Relaxed surfaces of Mn3Sn (Pm-3m)

Miller indices refer to the conventional cell with roughly a = 4.0 Å. A slab's termination, or an adsorbate's site, needn't be the most stable one. Unless it was free, the lattice is the bulk crystal's, which may come from another functional.

A (111) slab (15 Mn and 5 Sn atoms, net moment 20.8 μB), relaxed in r2SCAN:
20
Lattice="5.7653 0 0 2.8826 4.9982 0 0 0 23.6997" pbc="T T F"
Sn 5.765 3.396 6.902
Mn 1.424 0.865 7.169
Mn 4.341 0.865 7.169
Mn 2.883 3.395 7.226
Sn 2.883 1.655 9.511
Mn 5.765 1.689 9.468
Mn 4.34 4.156 9.483
Mn 7.19 4.156 9.483
Mn 2.883 0.011 11.85
Sn 5.765 0.011 11.85
Mn 4.324 2.51 11.85
Mn 7.207 2.51 11.85
Mn 1.458 0.864 14.217
Mn 4.308 0.864 14.217
Mn 2.883 3.33 14.232
Sn 5.765 3.365 14.189
Mn 5.765 1.625 16.473
Mn 4.307 4.155 16.531
Mn 7.224 4.155 16.531
Sn 2.883 1.624 16.798

A (110) slab (24 Mn and 8 Sn atoms, net moment 33.9 μB), relaxed in r2SCAN:
32
Lattice="5.7653 0 0 0 8.1664 0 0 0 25.8105" pbc="T T F"
Mn 1.479 6.125 7.315
Mn 4.287 6.125 7.315
Sn 0 0.041 8.452
Sn 0 4.043 8.452
Mn 2.883 4.19 8.639
Mn 2.883 8.06 8.639
Mn 1.432 2.042 9.911
Mn 4.333 2.042 9.911
Mn 1.399 6.125 10.111
Mn 4.366 6.125 10.111
Mn 0 0.011 11.439
Mn 0 4.072 11.439
Sn 2.883 0.01 11.469
Sn 2.883 4.073 11.469
Mn 1.436 2.042 12.857
Mn 4.33 2.042 12.857
Mn 1.447 6.125 12.953
Mn 4.318 6.125 12.953
Sn 0 4.094 14.342
Sn 0 8.156 14.342
Mn 2.883 4.094 14.372
Mn 2.883 8.155 14.372
Mn 1.484 2.042 15.7
Mn 4.282 2.042 15.7
Mn 1.451 6.125 15.9
Mn 4.315 6.125 15.9
Mn 0 0.107 17.172
Mn 0 3.976 17.172
Sn 2.883 4.124 17.358
Sn 2.883 8.126 17.358
Mn 1.404 2.042 18.495
Mn 4.361 2.042 18.495

A (221) slab (24 Mn and 8 Sn atoms, net moment 34.2 μB), relaxed in r2SCAN:
32
Lattice="5.7653 0 0 2.8826 8.6602 0 0 0 25.153" pbc="T T F"
Mn 4.783 1.333 7.451
Sn 5.771 7.62 7.712
Mn 2.871 7.563 7.923
Mn 4.348 5.282 8.564
Mn 7.154 5.266 8.573
Sn 2.859 2.924 8.981
Mn 5.75 2.99 9.257
Mn 1.351 0.564 9.622
Mn 4.192 0.438 9.963
Mn 5.733 6.751 10.509
Sn 2.858 6.723 10.596
Mn 4.284 4.319 11.242
Mn 7.195 4.312 11.244
Mn 2.85 1.959 11.821
Sn 5.739 1.918 11.884
Mn 4.35 8.216 12.489
Mn 7.233 8.158 12.664
Mn 2.85 5.754 13.332
Sn 5.739 5.795 13.269
Mn 1.429 3.401 13.909
Mn 4.284 3.394 13.911
Sn 2.858 0.99 14.557
Mn 5.733 0.962 14.644
Mn 4.192 7.275 15.19
Mn 7.116 7.149 15.531
Mn 5.75 4.723 15.896
Sn 2.859 4.789 16.172
Mn 1.389 2.447 16.58
Mn 4.348 2.431 16.589
Mn 2.871 0.15 17.23
Sn 5.771 0.093 17.441
Mn 4.783 6.38 17.702

A (100) slab (9 Mn and 3 Sn atoms, net moment 12.8 μB), relaxed in r2SCAN with the first 4 atoms held:
12
Lattice="4.0767 0 0 0 4.0832 0 0 0 24.4716" pbc="T T F"
Sn 0 0 11.217
Mn 2.038 2.042 11.217
Mn 2.038 0 13.255
Mn 0 2.042 13.255
Sn 0 0 7.084
Mn 2.038 2.042 7.228
Mn 2.038 0 9.149
Mn 0 2.042 9.171
Sn 0 0 15.274
Mn 2.038 2.042 15.306
Mn 2.038 0 17.289
Mn 0 2.042 17.403
